Relaxed structures: amorphous SiO2/HfO2 with an oxide layer of 50% In and 50% W

Each slab has the added oxide between SiO2 below and HfO2 above. Learned potentials melted, quenched and relaxed it. DFT then relaxed only its middle, for up to 12 steps.

A slab (Hf24In4O114Si24W4), relaxed in r2SCAN:
170
Lattice="10.5 0 0 0 10.5 0 0 0 30" pbc="T T F"
O 7.371 4.934 5.332
O 4.651 5.591 5.304
O 2.756 3.813 5.54
O 6.246 7.569 5.518
O 1.428 1.684 5.579
O 9.384 2.866 5.574
O 9.777 0.232 5.843
Si 6.162 5.963 5.821
O 4.251 1.66 6.006
Si 10.389 1.69 6.147
Si 3.29 5.213 6.122
O 2.093 6.323 6.135
O 6.211 10.37 6.144
Si 2.782 2.344 6.228
O 6.855 2.518 6.183
Si 8.045 3.649 6.16
O 8.3 8.687 6.292
O 0.492 8.458 6.482
Si 6.706 8.83 6.464
Si 5.757 1.38 6.619
Si 9.676 9.382 6.727
Si 1.117 7.121 7.173
O 6.214 5.723 7.426
O 8.59 4.231 7.6
O 3.717 4.89 7.653
O 10.267 6.33 7.659
O 10.495 1.789 7.779
O 2.528 2.356 7.846
O 6.161 8.542 7.961
O 5.701 1.542 8.232
O 9.468 9.701 8.298
Si 9.78 4.975 8.425
O 2.06 7.514 8.444
O 0.676 4.146 8.464
Si 5.046 5.304 8.458
Si 1.121 2.605 8.62
O 5.422 4.005 9.304
Si 5.425 8.164 9.34
O 5.015 6.592 9.44
Si 5.378 2.419 9.542
O 3.965 8.874 9.581
Si 2.594 8.052 9.835
O 9.173 5.228 9.893
O 4 1.92 10.2
O 1.39 2.17 10.172
O 6.376 8.582 10.609
O 6.54 2.236 10.662
O 1.422 8.811 10.75
O 2.585 6.77 10.921
Si 2.71 2.189 11.136
Si 9.452 5.418 11.441
O 10.417 6.666 11.677
Si 1.32 7.464 11.695
O 2.805 3.617 11.923
Si 6.255 9.418 11.969
O 7.197 0.236 12.124
Si 6.597 1.746 12.178
O 9.935 4.026 12.247
O 4.745 9.855 12.242
O 8.034 5.422 12.329
O 2.754 1.081 12.374
O 5.16 1.765 12.96
O 7.599 2.731 13.021
Si 8.51 4.041 13.086
Si 3.992 0.409 13.318
O 1.578 7.709 13.261
O 6.852 8.511 13.274
In 3.447 3.216 13.754
O 3.201 9.636 14.12
O 0.607 10.05 14.092
Si 1.833 8.883 14.312
O 5.624 10.277 14.645
O 8.867 4.322 14.673
O 4.95 4.471 14.718
O 3.607 1.442 14.837
O 8.345 10.418 14.81
O 1.681 4.119 14.874
W 6.906 9.012 15.041
O 10.276 2.106 15.072
W 10.013 0.344 15.27
W 0.051 4.055 15.53
O 8.284 7.893 15.593
O 5.669 7.772 15.786
O 1.486 8.366 15.764
O 10.412 5.88 16.212
O 5.936 2.415 16.315
In 4.846 0.607 16.379
W 5.324 4.067 16.391
O 6.744 9.885 16.907
O 10.296 10.299 16.913
In 8.502 6.508 16.988
O 3.702 6.648 17.022
In 1.67 6.826 16.993
Si 4.638 7.929 17.023
O 3.704 4.012 17.142
O 6.77 5.001 17.099
O 3.791 9.353 17.058
O 10.446 3.531 17.228
O 5.386 8.085 18.51
O 8.703 8.237 18.569
O 1.57 8.285 18.693
O 5.058 0.313 18.811
O 1.587 5.625 18.791
O 1.672 0.32 18.926
O 5.288 3.066 18.893
O 8.733 5.623 18.852
Hf 6.988 9.59 18.912
O 8.664 0.29 18.965
O 1.726 3.131 19.048
O 8.602 3.12 19.005
Hf 3.284 9.615 19.107
Hf 10.393 9.623 19.076
Hf 10.433 4.139 19.225
O 5.173 5.498 19.163
Hf 3.465 4.226 19.261
Hf 6.925 4.252 19.343
Hf 5.205 1.646 20.412
Hf 8.631 1.673 20.447
Hf 1.631 6.928 20.389
Hf 5.215 6.978 20.414
Hf 8.689 7.003 20.403
O 3.455 8.072 20.419
Hf 1.694 1.686 20.458
O 6.944 8.113 20.471
O 10.389 8.124 20.556
O 3.505 2.798 20.708
O 10.409 2.771 20.714
O 6.859 0.28 20.774
O 10.436 0.267 20.829
O 6.896 2.825 20.809
O 10.434 5.557 20.838
O 3.422 0.273 20.853
O 3.274 5.561 20.865
O 7.033 5.588 20.89
O 1.668 1.439 22.538
O 5.162 1.438 22.532
O 8.671 1.441 22.53
O 1.668 6.688 22.534
O 5.166 6.689 22.534
O 8.669 6.692 22.532
O 1.666 4.166 22.728
O 5.163 4.167 22.723
O 8.665 4.169 22.725
O 1.669 9.415 22.726
O 5.165 9.417 22.73
O 8.668 9.421 22.726
Hf 3.416 0.035 23.023
Hf 6.916 0.034 23.017
Hf 10.419 0.037 23.019
Hf 3.415 5.287 23.019
Hf 6.915 5.286 23.017
Hf 10.415 5.286 23.018
Hf 1.666 2.702 24.12
Hf 5.164 2.7 24.113
Hf 8.666 2.7 24.113
Hf 5.166 7.95 24.118
Hf 1.666 7.951 24.117
Hf 8.667 7.953 24.114
O 3.417 1.412 24.492
O 6.917 1.411 24.483
O 10.416 1.411 24.489
O 3.416 3.853 24.545
O 6.913 3.85 24.539
O 10.414 3.852 24.543
O 3.416 6.661 24.489
O 6.918 6.661 24.486
O 10.417 6.663 24.486
O 6.916 9.102 24.543
O 10.417 9.104 24.544
O 3.415 9.102 24.55

A slab (Hf24In4O114Si24W4), relaxed in r2SCAN:
170
Lattice="10.5 0 0 0 10.5 0 0 0 30" pbc="T T F"
O 0.847 8.879 5.158
O 0.932 1.259 5.374
O 0.265 6.257 5.485
O 2.784 7.264 5.501
Si 1.23 7.497 5.929
Si 0.783 10.255 6.01
O 1.045 3.868 6.079
O 8.918 4.305 6.147
O 5.348 8.243 6.111
O 4.71 5.647 6.238
Si 10.377 4.962 6.392
Si 4.135 7.156 6.358
Si 1.398 2.364 6.503
O 9.794 10.191 6.606
O 8.168 1.87 6.729
O 2.973 2.084 6.805
O 4.761 0.127 6.895
O 6.418 3.913 6.926
O 2.071 10.156 7.028
Si 7.937 3.423 7.102
O 7.31 9.97 7.111
Si 5.804 9.42 7.179
Si 8.584 0.428 7.353
Si 3.33 0.616 7.434
Si 5.347 4.935 7.554
O 1.03 7.616 7.558
O 0.608 2.029 7.884
O 3.703 7.353 7.916
O 10.328 5.417 7.954
O 4.253 4.157 8.463
O 5.888 6.121 8.576
O 8.192 3.64 8.676
Si 0.256 6.779 8.723
O 5.713 8.797 8.683
O 9.165 0.664 8.875
O 3.46 0.611 9.042
Si 4.938 7.411 8.973
O 9.415 7.323 9.393
Si 0.951 2.292 9.474
O 2.36 3.042 9.625
Si 3.755 3.723 9.906
O 1.353 6.733 9.915
O 10.404 3.321 10.14
Si 8.795 3.493 10.132
Si 2.71 0.215 10.407
O 6.415 0.516 10.385
Si 8.133 0.494 10.369
O 1.254 0.96 10.403
O 8.304 9.317 10.362
O 4.545 7.298 10.535
O 2.426 9.144 10.512
O 4.91 2.818 10.603
O 8.219 2.177 10.765
Si 9.175 8.084 10.809
O 3.429 4.952 10.877
Si 1.568 7.889 11.035
O 8.293 4.717 11.063
Si 5.31 1.37 11.219
O 3.867 0.628 11.524
O 0.122 8.41 11.513
Si 3.784 6.328 11.574
O 8.467 7.126 11.931
O 2.478 7.117 12.149
O 8.444 0.32 12.169
Si 8.46 5.583 12.395
O 6.045 1.645 12.742
O 4.67 5.946 12.82
Si 7.514 1.005 13.223
O 9.759 5.044 13.172
O 7.183 5.487 13.449
Si 5.691 5.893 14.027
O 8.09 2.306 14.143
In 9.859 3.376 14.433
O 7.254 0.074 14.585
O 1.617 3.954 14.621
O 5.537 7.349 14.827
In 6.222 2.933 15.003
O 5.218 4.689 15.062
O 8.758 7.293 15.238
O 4.593 1.542 15.314
O 3.045 6.587 15.305
In 7.117 8.716 15.348
O 3.008 9.651 15.517
W 1.928 5.238 15.749
O 8.648 4.434 15.862
O 10.256 2.093 16.039
In 8.463 0.937 16.343
O 0.374 5.94 16.281
W 3.714 0.563 16.46
W 8.591 6.062 16.491
Hf 3.718 8.051 16.571
O 5.256 9.425 16.59
O 2.295 1.578 16.787
O 6.827 2.136 16.846
O 6.917 6.369 16.988
O 7.795 9.557 17.109
O 0.244 9.443 17.222
O 2.347 4.578 17.356
O 2.228 7.457 17.942
Hf 0.705 2.165 18.014
O 3.052 9.672 18.015
O 4.625 0.986 18.168
O 9.448 1.239 18.24
O 9.308 6.423 18.169
O 4.807 7.421 18.296
O 10.475 3.987 18.509
O 7.519 4.183 18.495
Hf 6.178 9.366 18.458
O 5.023 4.147 18.631
W 1.185 9.174 18.63
Hf 0.885 5.81 18.662
Hf 6.295 2.456 18.767
Hf 6.346 5.824 18.964
O 1.289 0.473 19.184
O 6.993 0.458 19.263
O 7.22 7.885 19.255
O 2.449 2.551 19.419
O 0.441 7.657 19.425
Hf 3.381 0.54 19.901
O 2.471 5.71 19.924
Hf 3.626 3.982 20.031
Hf 8.921 4.049 20.011
Hf 3.598 7.539 19.992
Hf 8.82 0.806 20.084
Hf 8.984 7.427 20.079
O 7.597 2.515 20.346
O 4.894 9.367 20.265
O 9.674 9.433 20.319
O 7.72 5.751 20.431
O 2.379 9.127 20.362
O 4.805 2.226 20.471
O 10.142 2.339 20.539
O 10.249 5.674 20.501
O 4.95 5.939 20.513
O 3.75 0.569 22.141
O 8.998 0.568 22.138
O 3.745 4.061 22.143
O 8.995 4.061 22.145
O 3.749 7.56 22.145
O 8.997 7.558 22.143
O 1.023 0.564 22.338
O 6.274 0.563 22.333
O 1.021 4.063 22.346
O 6.272 4.062 22.34
O 1.023 7.56 22.341
O 6.273 7.561 22.338
Hf 5.157 2.312 22.626
Hf 10.408 2.312 22.63
Hf 5.158 5.81 22.627
Hf 10.408 5.812 22.633
Hf 5.161 9.313 22.627
Hf 10.411 9.312 22.625
Hf 2.495 0.563 23.725
Hf 7.745 0.563 23.722
Hf 2.494 4.061 23.73
Hf 7.743 4.061 23.728
Hf 2.494 7.561 23.728
Hf 7.743 7.561 23.726
O 3.786 2.312 24.1
O 9.037 2.311 24.102
O 3.785 5.811 24.098
O 9.035 5.812 24.103
O 3.788 9.314 24.097
O 9.037 9.315 24.092
O 1.345 2.311 24.157
O 6.595 2.311 24.151
O 1.345 5.814 24.161
O 6.595 5.813 24.154
O 1.348 9.313 24.151
O 6.598 9.314 24.151
